Relaxed structures: Hf3Sb on amorphous Al2O3

The learned potential PET-MAD made the oxide and the electrode by melting and quenching. DFT then relaxed the atoms toward forces of 0.1 eV/Å.

A periodic stack of oxide and electrode (Al58Hf38O87Sb12), relaxed in r2SCAN:
195
Lattice="10.5 0 0 0 10.5 0 0 0 27.0686" pbc="T T T"
O 7.911 8.482 0.009
Al 10.256 3.398 0.391
O 2.259 6.03 0.531
O 7.263 5.748 0.639
Al 0.6 6.415 0.646
O 1.55 3.268 1.05
O 4.686 1.738 1.203
O 9.447 1.967 1.206
O 4.482 4.663 1.181
O 10.209 4.992 1.316
O 2.804 9.629 1.308
O 7.058 0.256 1.433
O 6.896 3.292 1.369
Al 5.282 10.419 1.454
Al 10.3 0.415 1.556
Al 7.641 9.04 1.719
Al 7.765 1.82 1.756
Al 3.179 5.603 1.932
O 0.618 7.753 1.855
O 5.87 8.647 1.939
Al 5.231 3.235 1.996
O 1.198 1.081 2.327
Al 7.318 5.914 2.41
Al 2.186 8.371 2.361
O 9.318 9.65 2.36
O 8.143 7.481 2.586
O 3.465 7.227 2.691
Al 2.792 0.392 2.814
Al 1.711 2.93 2.777
Al 9.931 4.747 3.057
Al 9.773 7.915 3.106
O 4.541 10.472 3.125
Al 5.115 7.681 3.231
O 8.212 4.642 3.284
O 2.482 4.708 3.304
O 5.839 6.075 3.37
O 7.84 1.916 3.481
O 3.001 2.038 3.581
O 0.229 3.32 3.726
O 5.675 3.454 3.7
O 10.259 6.253 3.744
O 1.952 9.511 3.729
Al 7.464 3.466 4.412
Al 5.201 4.791 4.813
O 10.167 8.369 4.81
O 5.25 8.477 4.823
Al 5.229 10.276 4.766
O 10.037 0.619 4.943
Al 8.264 1.002 4.93
Al 0.681 9.755 4.945
Al 2.653 5.22 5.122
O 6.805 0.214 5.272
Al 3.146 2.198 5.34
Al 10.469 2.377 5.257
O 4.157 6.201 5.387
O 3.747 3.832 5.525
Al 10.327 6.649 5.476
O 8.733 2.675 5.6
O 3.856 0.561 5.672
O 6.729 4.565 5.701
O 1.328 5.925 5.9
O 1.525 2.26 6.008
O 8.916 6.281 6.348
Al 4.965 7.482 6.322
O 1.449 9.647 6.514
Al 7.465 5.631 6.935
Al 3.082 10.156 7.071
O 4.277 8.813 7.276
O 6.076 6.644 7.45
Hf 0.24 10.07 8.138
Sb 8.034 9.243 8.361
Sb 5.4 2.251 8.504
Hf 2.669 1.819 8.883
Hf 5.224 9.745 8.92
Sb 8.472 4.798 9.429
Sb 10.485 1.983 9.557
Hf 7.724 1.3 9.714
Hf 10.231 7.65 9.82
Hf 5.962 6.557 9.889
Sb 2.758 6.895 10.034
Hf 3.883 4.146 10.249
Hf 2.106 9.809 10.341
Hf 0.848 4.851 10.678
Hf 4.525 0.965 11.188
Hf 7.196 8.828 11.249
Hf 6.414 3.83 11.411
Hf 9.848 10.191 11.569
Hf 1.925 2.311 11.835
Hf 9.224 2.946 11.962
Hf 8.622 6.187 12.027
Hf 4.274 8.525 12.037
Hf 7.283 0.964 12.661
Hf 0.914 7.587 12.768
Hf 3.144 5.415 12.912
Hf 6.047 6.507 13.238
Hf 4.567 2.612 13.473
Hf 2.595 10.393 13.546
Hf 0.322 4.615 13.572
Hf 8.556 8.913 14.079
Hf 7.408 3.773 14.232
Hf 10.337 1.003 14.288
Hf 5.392 9.99 14.563
Hf 3.443 7.74 14.848
Hf 8.828 6.186 15.139
Hf 2.239 2.756 15.172
Hf 4.556 4.779 15.524
Sb 0.697 8.703 15.567
Sb 7.891 0.886 15.756
Hf 1.529 5.646 15.946
Sb 6.449 7.69 16.066
Hf 9.764 3.424 16.23
Hf 5.431 2.181 16.37
Hf 2.966 0.113 16.64
Sb 0.689 1.402 17.474
Hf 6.599 5.274 17.848
Sb 3.713 6.475 17.81
Hf 3.005 3.354 17.938
Sb 9.636 5.676 18.02
Sb 4.698 0.994 18.755
O 6.63 5.197 19.776
O 2.742 3.832 19.923
Al 2.88 5.604 20.193
Al 9.34 4.274 20.286
O 3.943 8.502 20.381
O 7.066 10.192 20.575
O 8.559 2.645 20.678
O 9.566 8.247 20.674
Al 5.353 9.405 20.811
O 0.35 3.563 20.887
O 1.74 6.8 20.935
O 6.443 7.797 20.949
Al 5.921 6.113 21.099
Al 7.981 8.724 21.05
Al 7.457 1.312 21.247
O 1.046 1.28 21.26
Al 2.013 2.939 21.291
O 4.236 5.651 21.324
Al 0.047 7.13 21.506
O 9.679 5.548 21.63
Al 9.989 1.995 21.664
Al 2.971 7.98 21.672
O 8.901 0.659 22.237
O 6.211 1.986 22.168
O 3.13 1.88 22.286
O 1.97 9.238 22.389
O 4.878 10.058 22.368
Al 2.015 0.494 22.472
O 2.075 4.433 22.528
Al 0.292 4.519 22.67
O 6.539 5.89 22.845
O 7.993 8.633 22.852
Al 4.713 2.135 22.968
Al 3.547 5.276 23.14
O 10.306 2.882 23.169
O 3.455 7.151 23.161
O 4.782 3.892 23.346
O 0.311 7.397 23.354
Al 6.925 7.468 23.603
Al 8.698 10.095 23.64
Al 6.39 4.4 23.878
Al 1.198 8.911 23.999
Al 5.495 10.095 23.96
O 1.175 0.281 24.056
O 7.76 3.302 24.052
O 10.158 5.021 24.314
O 7.154 0.085 24.365
O 5.552 8.333 24.356
O 4.762 1.166 24.514
Al 9.55 3.332 24.725
Al 9.754 6.665 24.657
O 9.829 9.204 24.719
Al 7.51 1.723 24.869
Al 3.981 7.404 24.91
O 9.243 1.379 25.021
O 3.511 5.623 24.952
O 7.936 6.885 24.973
O 2.623 8.688 25.333
Al 0.428 0.916 25.552
O 6.11 4.733 25.628
O 0.61 2.791 25.883
O 6.594 2.217 26.243
O 3.833 3.195 26.177
Al 4.897 1.675 26.314
Al 4.433 5.037 26.345
O 10.316 7.191 26.316
O 2.185 0.924 26.368
O 8.894 3.824 26.384
O 5.053 6.925 26.417
Al 9.52 8.82 26.415
Al 6.859 7.024 26.524
Al 2.256 2.664 26.629
Al 3.026 9.899 26.626
O 4.745 10.333 26.74
Al 7.213 4.026 26.846
O 10.425 10.245 26.974

A periodic stack of oxide and electrode (Al58Hf38O87Sb12), relaxed in r2SCAN:
195
Lattice="10.5 0 0 0 10.5 0 0 0 26.5348" pbc="T T T"
O 6.232 3.398 0.336
Al 2.802 5.957 0.327
Al 0.363 0.534 0.436
O 8.97 4.59 0.415
O 3.531 4.18 0.561
O 6.24 5.872 0.551
O 4.061 1.349 0.688
Al 5.837 1.72 0.7
Al 2.859 2.618 0.94
O 1.734 9.896 0.929
Al 3.576 10.112 0.912
O 1.12 5.968 1.101
Al 7.325 4.609 1.204
Al 5.698 7.538 1.219
Al 1.083 7.949 1.181
O 9.765 8.159 1.304
O 3.991 6.772 1.523
Al 10.135 5.235 1.62
O 5.002 9.411 1.741
O 10.181 1.198 1.91
O 6.174 1.378 2.403
O 8.89 6.096 2.524
O 2.346 2.503 2.635
O 8.119 9.72 2.596
O 6.685 7.569 2.67
O 0.19 4.118 2.846
O 1.823 7.857 2.844
Al 8.511 7.911 2.811
Al 6.347 10.085 2.833
Al 0.565 2.412 2.892
O 7.341 4.057 2.873
Al 3.264 6.726 3.141
Al 9.311 0.397 3.393
Al 6.675 2.616 3.743
O 2.637 5.16 3.671
Al 8.12 5.374 4.046
O 8.008 1.408 4.132
Al 3.042 3.454 4.055
O 0.086 1.496 4.264
O 4.373 7.393 4.342
O 10.13 9.41 4.313
Al 1.085 8.378 4.375
O 6.064 9.466 4.438
O 4.684 2.917 4.475
Al 0.836 5.037 4.466
O 8.292 7.324 4.55
Al 6.268 7.557 4.516
O 6.434 5.719 4.833
O 9.602 4.95 5.042
O 1.559 3.475 5.168
O 1.051 6.765 5.183
O 2.319 9.23 5.286
O 7.209 3.319 5.394
Al 3.67 8.17 5.733
Al 7.927 1.722 5.938
Al 0.574 2.059 5.85
Al 9.803 9.765 6.136
Al 4.709 2.222 6.19
Al 6.291 9.831 6.194
O 6.107 1.14 6.26
Al 6.49 4.664 6.27
O 3.117 1.493 6.357
Al 8.284 7.272 6.386
O 6.711 8.055 6.38
O 8.231 10.47 6.354
O 0.636 0.383 6.534
O 9.528 2.699 6.538
Al 9.444 4.51 6.824
O 9.795 8.139 6.829
O 4.497 9.34 6.755
Al 2.413 10.424 6.792
O 7.948 5.559 6.959
O 3.074 7.054 6.962
Al 1.187 6.972 7.095
O 5.334 3.649 7.234
O 0.249 5.477 7.608
Hf 3.547 8.378 8.558
Hf 0.837 9.067 9.252
Hf 5.491 3.1 9.352
Sb 10.399 1.295 9.492
Sb 5.118 0.273 9.552
Sb 8.458 3.714 9.67
Sb 2.834 4.342 9.799
Hf 0.405 6.006 9.777
Hf 2.587 1.528 10.175
Hf 7.854 0.667 10.627
Sb 8.971 8.098 10.566
Sb 5.997 5.573 10.828
Hf 5.97 8.371 10.75
Hf 2.909 9.428 11.381
Hf 3.278 6.651 11.628
Hf 9.955 2.699 12.07
Hf 0.107 10.322 12.106
Hf 7.022 3.227 12.178
Hf 8.862 5.641 12.277
Hf 1.425 4.568 12.412
Hf 5.234 0.861 12.471
Hf 4.172 3.919 12.595
Sb 2.384 1.544 13.031
Hf 0.592 7.415 12.991
Hf 7.747 8.644 13.214
Sb 4.846 8.463 13.396
Hf 8.049 1.003 13.604
Hf 6.188 5.865 13.8
Hf 2.394 9.43 14.567
Hf 0.249 1.779 14.889
Hf 5.825 2.835 14.892
Hf 3.413 6.144 14.964
Sb 9.931 9.447 14.955
Hf 8.522 3.598 15.156
Hf 8.634 6.663 15.23
Hf 0.756 4.811 15.265
Hf 5.029 0.248 15.631
Hf 3.119 2.97 15.736
Hf 6.076 8.053 15.987
Hf 1.042 7.491 16.379
Hf 8.323 0.869 16.654
Hf 5.892 5.172 16.841
Hf 3.456 8.661 17.409
Hf 0.303 2.756 17.615
Hf 0.766 10.237 17.599
Hf 2.62 5.406 17.749
Sb 9.69 5.513 17.679
Hf 5.891 2.344 17.9
Sb 6.382 9.902 18.203
Sb 3.151 1.381 18.284
O 6.137 4.237 18.76
Al 9.043 1.318 19.261
O 3.51 8.484 19.457
O 10.28 2.65 19.627
O 0.464 9.51 19.648
O 1.929 5.05 19.698
O 6.556 6.843 19.747
Al 5.009 7.717 20.033
Al 0.5 6.168 20.186
Al 5.913 5.121 20.278
O 4.337 5.964 20.294
Al 2.02 8.952 20.259
O 9.552 7.262 20.482
O 9.056 0.414 20.789
Al 3.225 4.603 20.905
Al 7.855 6.976 20.903
Al 9.552 9.155 20.861
O 1.64 7.372 21.024
Al 0.319 3.204 21.183
O 4.858 3.643 21.249
O 6.664 0.768 21.436
O 2.131 3.123 21.448
O 5.24 8.83 21.421
O 0.065 4.963 21.569
O 7.13 5.462 21.687
O 7.917 8.567 21.663
O 2.45 9.94 21.76
Al 5.636 2.106 21.853
Al 8.335 1.454 22.188
Al 6.755 9.707 22.291
O 9.774 2.473 22.35
O 4.27 1.13 22.529
O 10.367 9.25 22.475
Al 4.14 9.639 22.532
O 3.082 5.465 22.552
Al 2.226 6.988 22.607
Al 2.89 2.163 22.677
O 7.064 2.813 22.678
Al 1.175 10.291 22.962
Al 7.099 4.483 23.173
Al 10.309 5.193 23.291
O 3.264 8.175 23.445
O 8.078 0.251 23.53
O 0.696 6.737 23.533
O 1.54 1.388 23.563
O 5.624 9.599 23.709
Al 3.919 4.812 23.927
O 8.645 4.903 23.977
Al 10.36 8.265 23.966
O 3.073 3.251 24.136
O 5.665 4.586 24.288
O 1.202 9.397 24.531
O 0.447 4.141 24.647
Al 1.457 2.703 24.777
O 9.123 7.824 25.013
Al 2.709 8.621 25.062
Al 8.249 0.815 25.173
Al 9.278 3.931 25.341
O 9.054 2.277 25.425
O 3.82 5.806 25.375
Al 5.804 9.625 25.439
O 4.044 9.496 25.826
O 6.584 0.675 25.976
Al 5.173 4.746 26.168
O 9.377 10.3 26.183
O 2.122 7.581 26.291
O 1.446 2.025 26.434
Al 8.683 8.64 26.445
O 6.803 8.509 26.472

A periodic stack of oxide and electrode (Al58Hf38O87Sb12), relaxed in r2SCAN:
195
Lattice="10.5 0 0 0 10.5 0 0 0 26.7113" pbc="T T T"
O 4.112 5.383 0.03
O 4.755 2.489 0.102
O 10.271 7.306 0.085
O 6.966 4.38 0.336
Al 5.92 8.575 0.524
O 0.527 1.597 0.649
Al 5.306 4.191 0.587
O 7.62 8.004 0.735
Al 0.759 3.383 0.769
Al 2.576 5.335 0.945
O 0.329 9.506 1.114
O 6.267 10.239 1.125
Al 5.603 1.369 1.22
Al 8.033 3.536 1.408
O 7.275 1.918 1.542
O 4.612 8.016 1.458
O 2.408 3.648 1.626
O 9.78 3.889 1.555
Al 0.348 7.792 1.84
O 1.794 6.617 1.868
Al 0.55 0.462 2.09
Al 7.662 0.282 2.437
Al 7.769 7.493 2.426
O 5.051 4.093 2.465
O 9.36 6.78 2.483
O 4.435 1.417 2.578
O 9.425 0.645 2.764
Al 3.617 3.006 2.771
O 1.957 0.517 3.03
O 7.88 4.391 2.969
O 6.324 6.669 3.096
Al 4.712 7.576 3.107
Al 9.531 5.116 3.197
O 7.586 9.036 3.256
Al 6.324 4.927 3.534
Al 3.54 0.185 3.596
O 0.804 4.885 3.565
Al 1.831 6.476 3.697
O 0.834 8.034 3.659
O 3.674 6.329 3.826
O 7.319 1.029 4.045
O 4.351 9.097 4.036
O 2.858 3.129 4.376
Al 9.121 1.036 4.526
Al 1.145 3.526 4.638
O 10.338 2.324 4.756
O 9.313 5.526 4.996
Al 7.753 9.052 5.061
O 9.329 9.838 5.115
O 3.863 0.842 5.205
Al 0.342 8.867 5.206
O 6.599 4.845 5.268
O 1.913 6.273 5.494
Al 6.684 1.226 5.691
Al 3.658 6.094 5.718
Al 4.826 9.045 5.824
O 1.494 9.95 5.798
Al 3.76 2.628 5.918
O 6.404 9.934 5.9
O 7.544 7.587 5.976
Al 7.942 5.831 6.112
Al 0.273 5.887 6.144
O 8.329 1.698 6.191
O 5.563 2.489 6.152
O 4.793 7.339 6.16
O 0.717 4.07 6.268
O 4.072 4.463 6.344
O 10.36 7.65 6.366
Al 2.8 0.207 6.501
Al 9.781 2.77 6.48
Al 5.81 4.197 6.794
O 2.605 1.874 7.128
O 3.943 9.632 7.247
O 6.574 5.636 7.595
Hf 6.775 7.679 8.046
Hf 9.973 7.273 8.353
Hf 0.253 4.304 8.496
Hf 1.276 1.376 8.663
Hf 8.66 2.13 8.869
Hf 8.036 5.146 9.14
Sb 2.174 6.639 9.113
Sb 9.272 9.902 9.148
Hf 4.106 9.011 9.27
Sb 5.811 2.799 9.535
Hf 3.06 4.012 10.06
Hf 6.629 0.1 10.339
Hf 1.353 9.156 10.632
Sb 5.411 6.695 10.717
Hf 8.142 7.726 10.842
Hf 0.549 2.747 10.997
Hf 3.457 1.15 11.086
Hf 0.093 5.71 11.176
Hf 8.181 3.333 11.642
Hf 9.587 0.37 11.932
Hf 2.898 6.229 12.174
Hf 5.027 4.003 12.384
Hf 4.792 9.408 12.413
Hf 2.313 3.303 13.126
Sb 8.542 5.781 13.166
Hf 0.126 8.028 13.217
Sb 7.761 9.019 13.354
Hf 6.963 1.3 13.486
Hf 1.709 0.201 13.715
Hf 5.85 6.729 13.666
Hf 9.739 2.48 14.038
Sb 3.114 8.059 14.393
Hf 4.391 1.753 14.496
Hf 0.626 5.345 14.495
Hf 6.744 4.044 14.815
Hf 3.593 5.101 15.127
Hf 9.603 10.303 15.266
Hf 5.908 9.412 15.474
Hf 8.638 7.031 15.788
Hf 1.645 2.543 15.94
Hf 0.863 7.798 16.3
Hf 7.297 1.523 16.467
Sb 9.249 3.944 16.645
Sb 5.961 6.505 16.625
Sb 1.747 10.417 17.05
Sb 4.554 3.209 17.101
Hf 3.583 7.9 17.332
Hf 1.229 5.121 17.496
Sb 8.063 9.42 17.577
Hf 4.548 0.432 17.651
O 3.478 7.884 19.431
O 5.083 10.494 19.649
O 1.605 5.054 19.654
Al 2.026 6.802 19.727
O 8.947 3.001 19.806
O 0.442 7.665 20.186
O 6.086 2.865 20.41
Al 7.657 3.859 20.396
O 7.767 5.7 20.354
Al 4.022 9.258 20.395
O 0.944 2.289 20.453
O 2.476 10.177 20.516
O 10.15 0.027 20.65
Al 6.157 1.047 20.619
Al 9.14 6.946 20.584
Al 0.897 9.329 20.689
Al 9.724 1.821 20.774
O 3.292 2.813 20.831
Al 1.734 3.805 20.852
O 7.819 0.829 21.023
Al 2.272 1.325 21.106
O 8.211 8.29 21.086
Al 4.76 3.647 21.273
O 4.954 5.418 21.308
Al 8.665 9.878 21.444
O 2.468 6.685 21.652
Al 6.676 5.75 21.791
O 4.51 8.616 21.963
O 9.841 6.317 22.128
O 5.333 0.734 22.187
O 7.392 4.135 22.239
Al 4.17 6.799 22.368
O 0.934 8.882 22.43
O 9.813 2.49 22.509
Al 0.955 7.116 22.491
O 1.745 3.906 22.691
O 1.667 1.004 22.752
O 6.098 6.81 23.03
O 4.716 3.352 23.08
O 9.208 10.132 23.133
Al 8.454 3.216 23.379
Al 4.879 9.82 23.408
Al 5.644 1.896 23.51
Al 0.495 10.272 23.518
Al 0.896 2.441 23.576
Al 3.196 4.096 23.78
Al 9.431 6.024 23.864
O 7.389 1.83 24.005
O 3.716 5.836 23.966
O 6.641 9.511 24.008
O 0.622 6.555 24.177
Al 8.053 0.13 24.35
Al 6.758 7.759 24.311
O 9.14 4.428 24.388
O 3.84 8.736 24.417
O 4.696 0.868 24.545
O 0.087 1.301 24.713
O 8.431 7.332 24.701
O 2.557 2.828 24.861
O 0.958 9.492 25.071
Al 4.089 6.804 25.467
Al 2.612 9.183 25.6
Al 3.567 1.595 25.7
O 5.705 7.554 25.73
Al 0.996 6.526 25.858
O 8.886 10.004 25.85
O 2.519 7.41 26.094
Al 0.146 0.221 26.177
Al 8.905 8.222 26.228
O 2.921 0.175 26.441
O 1.266 4.891 26.503

A periodic stack of oxide and electrode (Al58Hf38O87Sb12), relaxed in r2SCAN:
195
Lattice="10.5 0 0 0 10.5 0 0 0 27.4419" pbc="T T T"
O 4.577 2.875 0.115
Al 3.705 1.326 0.174
Al 9.283 5.439 0.411
O 5.609 7.649 0.384
Al 2.09 5.756 0.486
O 5.013 10.492 0.536
Al 9.73 9.781 0.616
Al 6.163 3.296 0.716
O 8.737 3.711 0.691
Al 4.275 8.845 0.715
Al 6.731 0.109 0.886
O 7.112 1.82 0.906
O 8.082 6.506 0.891
O 0.409 5.345 1.024
O 9.805 0.941 1.105
O 2.651 7.343 1.214
O 1.098 9.539 1.205
Al 6.52 6.516 1.499
Al 1.212 1.024 1.578
O 5.71 4.88 1.613
Al 8.789 2.235 1.8
O 9.448 8.653 1.905
O 3.085 1.452 2.009
O 2.534 4.78 2.088
O 0.397 2.646 2.464
Al 0.802 4.388 2.519
O 4.08 9.044 2.512
Al 4.193 4.908 2.622
O 6.85 9.833 2.558
Al 3.035 7.657 2.893
Al 8.098 8.583 2.999
Al 0.356 9.132 3.041
O 6.9 7.239 3.109
O 0.967 0.276 3.284
O 7.932 2.12 3.311
O 4.341 6.524 3.372
Al 5.293 9.826 3.545
Al 3.681 2.022 3.563
O 4.539 3.623 3.76
O 1.574 7.976 3.812
O 10.351 4.863 3.851
O 5.165 1.024 4.014
Al 0.593 1.777 4.101
O 9.39 8.901 4.211
O 2.201 2.534 4.523
Al 5.736 7.098 4.462
Al 6.961 1.554 4.619
O 5.359 8.758 4.951
O 9.859 1.416 5.162
O 2.307 5.648 5.201
Al 5.202 4.03 5.393
Al 10.006 5.02 5.521
O 5.887 5.67 5.497
Al 1.547 7.173 5.493
O 6.527 2.916 5.686
Al 2.222 3.982 5.696
O 7.559 7.718 5.785
Al 9.249 8.201 5.774
O 7.403 0.314 5.918
O 10.316 6.789 5.864
O 8.392 4.827 6.253
O 3.823 3.608 6.385
O 0.565 3.847 6.387
Al 9.157 0.747 6.565
O 1.901 8.525 6.586
Al 7.332 6.207 6.669
O 9.662 9.442 6.94
Al 7.534 3.44 7.075
Hf 6.289 9.29 7.072
O 8.824 2.335 7.429
O 0.454 0.976 7.542
Al 0.892 9.712 7.468
Al 0.083 2.789 7.816
O 6.156 3.943 8.154
Hf 3.901 3.388 8.483
Hf 3.254 8.623 8.49
Sb 2.611 5.859 8.699
Hf 5.724 6.047 8.781
Hf 1.794 1.021 9.326
Hf 8.553 7.774 9.337
Hf 4.795 0.6 9.373
Sb 9.047 4.873 9.833
Sb 7.698 0.487 9.931
Hf 5.875 8.583 10.106
Hf 6.263 3.394 10.418
Hf 1.164 3.747 10.358
Sb 0.753 8.922 10.674
Hf 4.083 5.67 11.157
Hf 3.64 2.361 11.322
Hf 7.133 6.228 11.526
Hf 3.404 9.694 11.808
Hf 8.874 2.726 11.995
Hf 10.347 6.338 12.148
Hf 8.613 9.123 12.173
Hf 0.919 1.154 12.306
Hf 6.047 0.743 12.447
Hf 2.173 4.211 13.138
Sb 5.74 8.205 13.082
Hf 5.231 4.169 13.37
Hf 1.139 8.846 13.812
Sb 8.179 5.019 13.893
Hf 3.537 1.539 13.969
Hf 3.45 6.611 14.192
Hf 9.496 0.439 14.446
Hf 7.221 2.45 14.698
Hf 10.377 3.149 14.675
Hf 8.869 7.733 14.904
Sb 0.729 6.04 15.055
Hf 6.919 10.031 15.143
Hf 3.836 9.305 15.175
Hf 6.093 6.345 15.663
Hf 3.543 3.946 15.944
Hf 1.652 0.938 16.134
Hf 5.032 1.252 16.54
Hf 1.174 8.411 16.819
Hf 8.889 5.094 16.915
Hf 8.903 1.954 17.089
Sb 3.689 6.852 17.21
Sb 8.966 9.54 17.321
Sb 6.354 3.722 17.388
Sb 0.943 3.41 17.457
Hf 6.057 8.781 17.487
Sb 3.338 10.065 18.127
O 9.05 5.698 18.849
Al 9.795 4.174 19.696
O 0.512 8.095 19.828
Al 9.797 6.865 19.942
O 0.151 2.693 20.385
O 0.319 5.421 20.513
O 3.047 3.989 20.558
O 8.565 0.474 20.91
O 8.417 3.647 20.944
O 6.204 5.763 20.934
O 8.444 7.678 20.866
Al 1.857 2.651 20.993
O 2.099 0.972 21.144
Al 4.621 4.801 21.143
Al 9.248 2.01 21.225
Al 1.866 5.308 21.429
Al 1.155 8.485 21.376
Al 8.726 9.381 21.531
Al 7.2 4.572 21.822
O 3.531 6.03 21.78
Al 6.947 7.203 21.927
O 2.755 9.023 21.86
O 5.672 3.67 22.181
O 1.335 6.896 22.331
O 10.371 9.319 22.306
Al 3.104 0.311 22.351
O 1.489 3.751 22.485
Al 3.569 7.601 22.639
O 5.342 7.779 22.569
O 7.418 8.992 22.687
O 3.564 2.031 22.971
O 9.553 2.047 22.968
O 7.694 5.887 23.046
O 4.38 10.166 23.419
Al 5.223 2.475 23.493
Al 5.867 9.229 23.476
O 6.681 1.56 23.863
Al 10.426 3.279 23.948
Al 2.712 3.509 23.88
O 10.102 5.025 23.889
Al 0.87 6.276 23.93
Al 0.034 9.354 24.074
Al 8.379 1.361 24.167
O 2.33 5.307 24.322
O 10.142 7.552 24.355
O 3.198 7.85 24.392
Al 8.789 6.225 24.529
O 1.49 10.236 24.576
O 8.999 10.206 24.638
O 4.372 3.554 24.669
O 1.393 2.648 24.794
Al 3.755 9.574 25.126
O 9.038 2.631 25.247
O 5.551 8.975 25.243
O 7.721 7.503 25.447
Al 3.168 6.37 25.502
Al 1.901 1.151 25.594
O 5.021 6.107 25.571
O 3.636 0.81 25.771
Al 8.608 8.967 25.896
Al 6.024 7.453 26.02
O 8.977 5.276 26.099
Al 4.763 4.301 26.209
Al 8.27 3.686 26.366
O 1.6 6.829 26.441
O 6.552 3.965 26.538
O 10.288 8.93 26.592
O 3.163 8.982 26.779
O 3.282 5.063 26.861
O 1.818 1.359 27.347
Al 1.526 8.414 27.274
O 7.955 9.787 27.331
